Relaxed structures: CuZn(110) on Ti-ended Ti2SC(0001) (211 MAX structure)

The metal film is strained to fit the substrate, and the learned potential PET-MAD placed it. DFT then relaxed the substrate's upper half and the film's two nearest planes, with the rest of the film rigid.

The interface (16 C, 24 Cu, 16 S, 32 Ti and 24 Zn atoms), relaxed in r2SCAN+rVV10:
112
Lattice="-4.7932 2.7673 0 -6.3909 -11.0693 0 0 0 29.1106" pbc="T T F"
S -9.587 -7.379 5.5
S -6.391 -7.38 5.5
S -7.989 -4.612 5.5
S -4.793 -4.612 5.5
S -6.391 -1.845 5.5
S -3.196 -1.845 5.5
S -4.793 0.923 5.5
S -1.598 0.923 5.5
Ti -6.392 -9.224 7.005
Ti -7.99 -6.457 7.005
Ti -4.794 -6.457 7.005
Ti -6.392 -3.69 7.005
Ti -3.196 -3.69 7.005
Ti -4.794 -0.922 7.005
Ti -1.599 -0.922 7.005
Ti -3.196 1.845 7.005
C -7.989 -8.302 8.258
C -4.794 -8.302 8.258
C -6.391 -5.534 8.258
C -3.196 -5.535 8.258
C -4.793 -2.767 8.258
C -1.598 -2.767 8.258
C -3.196 0 8.258
C 0 0 8.258
Ti -9.586 -7.379 9.351
Ti -6.391 -7.38 9.351
Ti -7.989 -4.612 9.351
Ti -4.793 -4.612 9.351
Ti -6.391 -1.845 9.351
Ti -3.195 -1.845 9.351
Ti -4.793 0.923 9.351
Ti -1.598 0.923 9.351
S -6.394 -9.224 11.054
S -7.992 -6.456 11.052
S -4.796 -6.456 11.052
S -6.392 -3.689 11.051
S -3.198 -3.688 11.052
S -4.796 -0.921 11.053
S -1.6 -0.921 11.054
S -3.199 1.846 11.055
Ti -9.587 -7.381 12.736
Ti -6.392 -7.379 12.743
Ti -7.994 -4.607 12.744
Ti -4.793 -4.614 12.729
Ti -6.4 -1.843 12.744
Ti -3.196 -1.845 12.744
Ti -4.793 0.922 12.738
Ti -1.611 0.929 12.751
C -7.994 -8.309 13.885
C -4.796 -8.284 13.877
C -6.404 -5.539 13.866
C -7.981 -2.773 13.88
C -4.799 -2.754 13.866
C -1.615 -2.775 13.877
C -3.194 0.007 13.888
C -0.011 0.005 13.863
Ti -6.371 -9.235 14.938
Ti -8.01 -6.462 14.938
Ti -6.356 -3.71 14.935
Ti -4.801 -0.906 14.941
Ti -1.579 -0.934 14.941
Ti -4.805 -6.411 14.955
Ti -3.245 -3.704 14.954
Ti -3.238 1.87 14.971
Cu -7.014 -10.706 17.203
Zn -7.132 -8.064 17.237
Zn -9.515 -6.995 17.194
Cu -7.158 -5.52 17.214
Zn -4.884 -4.574 17.178
Cu -5.187 -2.12 17.238
Zn -2.963 -0.905 17.249
Zn -5.095 0.658 17.192
Cu -2.444 -3.294 17.322
Zn -7.506 -3.063 17.255
Cu -4.802 -7.292 17.353
Cu -2.772 1.589 17.445
Cu -6.021 -9.136 19.312
Cu -6.263 -4.068 19.312
Zn -3.982 -2.939 19.34
Cu -8.424 -7.816 19.416
Zn -6.165 -6.598 19.364
Cu -3.932 -5.514 19.414
Zn -8.494 -5.276 19.416
Cu -1.731 -1.795 19.363
Zn -6.413 -1.569 19.423
Cu -4.191 -0.404 19.381
Zn -4.28 2.17 19.353
Zn -1.84 0.704 19.474
Cu -6.87 -10.662 21.474
Cu -9.267 -9.278 21.474
Zn -7.004 -8.125 21.474
Cu -4.74 -6.972 21.474
Zn -9.4 -6.742 21.474
Cu -7.137 -5.589 21.474
Zn -4.873 -4.436 21.474
Cu -2.61 -3.283 21.474
Zn -7.27 -3.052 21.474
Cu -5.006 -1.899 21.474
Zn -2.743 -0.746 21.474
Zn -5.139 0.638 21.474
Zn -8.069 -9.97 23.529
Cu -5.805 -8.817 23.529
Zn -10.465 -8.587 23.529
Cu -8.202 -7.433 23.529
Zn -5.938 -6.28 23.529
Cu -3.675 -5.127 23.529
Zn -8.335 -4.897 23.529
Cu -6.072 -3.744 23.529
Zn -3.808 -2.591 23.529
Cu -1.545 -1.438 23.529
Zn -6.205 -1.207 23.529
Cu -3.941 -0.054 23.529

The strained film alone (24 Cu and 24 Zn atoms), relaxed in r2SCAN+rVV10:
48
Lattice="-4.7932 2.7673 0 -6.3909 -11.0693 0 0 0 29.1106" pbc="T T F"
Zn -7.055 -8.202 17.2
Zn -9.459 -6.844 17.198
Zn -4.929 -4.519 17.205
Zn -7.328 -3.134 17.206
Zn -2.803 -0.839 17.205
Zn -5.183 0.561 17.203
Cu -9.308 -9.372 17.341
Cu -4.787 -7.08 17.343
Cu -7.186 -5.672 17.342
Cu -2.644 -3.365 17.341
Cu -5.061 -1.988 17.34
Cu -6.929 -10.747 17.357
Cu -6.032 -9.208 19.374
Cu -8.428 -7.824 19.383
Zn -6.155 -6.659 19.394
Cu -3.902 -5.517 19.386
Zn -8.552 -5.273 19.401
Cu -6.298 -4.135 19.381
Zn -4.025 -2.967 19.394
Cu -1.77 -1.828 19.38
Zn -6.423 -1.585 19.398
Cu -4.168 -0.443 19.387
Zn -1.898 0.724 19.404
Zn -4.292 2.107 19.394
Cu -6.87 -10.662 21.474
Cu -9.267 -9.278 21.474
Zn -7.004 -8.125 21.474
Cu -4.74 -6.972 21.474
Zn -9.4 -6.742 21.474
Cu -7.137 -5.589 21.474
Zn -4.873 -4.436 21.474
Cu -2.61 -3.283 21.474
Zn -7.27 -3.052 21.474
Cu -5.006 -1.899 21.474
Zn -2.743 -0.746 21.474
Zn -5.139 0.638 21.474
Zn -8.069 -9.97 23.529
Cu -5.805 -8.817 23.529
Zn -10.465 -8.587 23.529
Cu -8.202 -7.433 23.529
Zn -5.938 -6.28 23.529
Cu -3.675 -5.127 23.529
Zn -8.335 -4.897 23.529
Cu -6.072 -3.744 23.529
Zn -3.808 -2.591 23.529
Cu -1.545 -1.438 23.529
Zn -6.205 -1.207 23.529
Cu -3.941 -0.054 23.529

The substrate's slab alone (16 C, 16 S and 32 Ti atoms), relaxed in r2SCAN+rVV10:
64
Lattice="-4.7932 2.7673 0 -6.3909 -11.0693 0 0 0 29.1106" pbc="T T F"
S -9.587 -7.379 5.5
S -6.391 -7.38 5.5
S -7.989 -4.612 5.5
S -4.793 -4.612 5.5
S -6.391 -1.845 5.5
S -3.196 -1.845 5.5
S -4.793 0.923 5.5
S -1.598 0.923 5.5
Ti -6.392 -9.224 7.004
Ti -7.99 -6.457 7.004
Ti -4.794 -6.457 7.004
Ti -6.392 -3.69 7.004
Ti -3.196 -3.69 7.004
Ti -4.794 -0.922 7.004
Ti -1.599 -0.922 7.004
Ti -3.196 1.845 7.004
C -7.989 -8.302 8.258
C -4.794 -8.302 8.258
C -6.391 -5.534 8.258
C -3.196 -5.535 8.258
C -4.793 -2.767 8.258
C -1.598 -2.767 8.258
C -3.196 0 8.258
C 0 0 8.258
Ti -9.586 -7.379 9.351
Ti -6.391 -7.38 9.351
Ti -7.989 -4.612 9.351
Ti -4.793 -4.612 9.351
Ti -6.391 -1.845 9.351
Ti -3.195 -1.845 9.351
Ti -4.793 0.923 9.351
Ti -1.598 0.923 9.351
S -6.391 -9.224 11.041
S -7.989 -6.457 11.041
S -4.793 -6.457 11.041
S -6.391 -3.69 11.041
S -3.195 -3.69 11.041
S -4.793 -0.922 11.041
S -1.598 -0.922 11.041
S -3.195 1.845 11.041
Ti -9.586 -7.38 12.718
Ti -6.391 -7.38 12.718
Ti -7.989 -4.612 12.718
Ti -4.793 -4.612 12.718
Ti -6.391 -1.845 12.718
Ti -3.195 -1.845 12.718
Ti -4.793 0.922 12.718
Ti -1.598 0.922 12.718
C -7.989 -8.302 13.901
C -4.793 -8.302 13.901
C -6.391 -5.535 13.901
C -3.195 -5.535 13.901
C -4.793 -2.768 13.901
C -1.598 -2.768 13.901
C -3.195 0 13.901
C 0 0 13.901
Ti -6.391 -9.225 14.904
Ti -7.989 -6.457 14.904
Ti -4.794 -6.457 14.904
Ti -6.391 -3.69 14.904
Ti -3.196 -3.69 14.904
Ti -4.794 -0.923 14.904
Ti -1.598 -0.923 14.904
Ti -3.196 1.845 14.904

The strained film alone (24 Cu and 24 Zn atoms), relaxed in r2SCAN+rVV10:
48
Lattice="-4.7932 2.7673 0 -6.3909 -11.0693 0 0 0 29.1106" pbc="T T F"
Zn -5.657 -9.068 16.96
Zn -8.054 -7.684 16.96
Zn -3.527 -5.378 16.96
Zn -5.924 -3.994 16.96
Zn -1.397 -1.688 16.96
Zn -3.793 -0.304 16.96
Cu -5.791 -6.531 17.109
Cu -8.187 -5.147 17.109
Cu -3.66 -2.841 17.109
Cu -6.057 -1.457 17.109
Cu -1.53 0.849 17.109
Cu -3.926 2.233 17.109
Cu -6.863 -8.389 19.138
Cu -9.259 -7.005 19.138
Cu -4.732 -4.699 19.138
Cu -7.129 -3.315 19.138
Cu -2.602 -1.009 19.138
Cu -4.998 0.374 19.138
Zn -4.599 -7.235 19.172
Zn -6.996 -5.852 19.172
Zn -2.469 -3.546 19.172
Zn -4.865 -2.162 19.172
Zn -0.338 0.144 19.172
Zn -2.735 1.528 19.172
Zn -5.659 -9.073 21.245
Zn -8.055 -7.689 21.245
Cu -5.792 -6.536 21.245
Zn -3.529 -5.383 21.245
Cu -8.189 -5.152 21.245
Zn -5.925 -3.999 21.245
Cu -3.662 -2.846 21.245
Zn -1.398 -1.693 21.245
Cu -6.058 -1.462 21.245
Zn -3.795 -0.309 21.245
Cu -1.531 0.844 21.245
Cu -3.928 2.227 21.245
Cu -6.857 -8.381 23.3
Zn -4.594 -7.228 23.3
Cu -9.254 -6.997 23.3
Zn -6.99 -5.844 23.3
Cu -4.727 -4.691 23.3
Zn -2.463 -3.538 23.3
Cu -7.123 -3.307 23.3
Zn -4.86 -2.154 23.3
Cu -2.597 -1.001 23.3
Zn -0.333 0.152 23.3
Cu -4.993 0.383 23.3
Zn -2.73 1.536 23.3
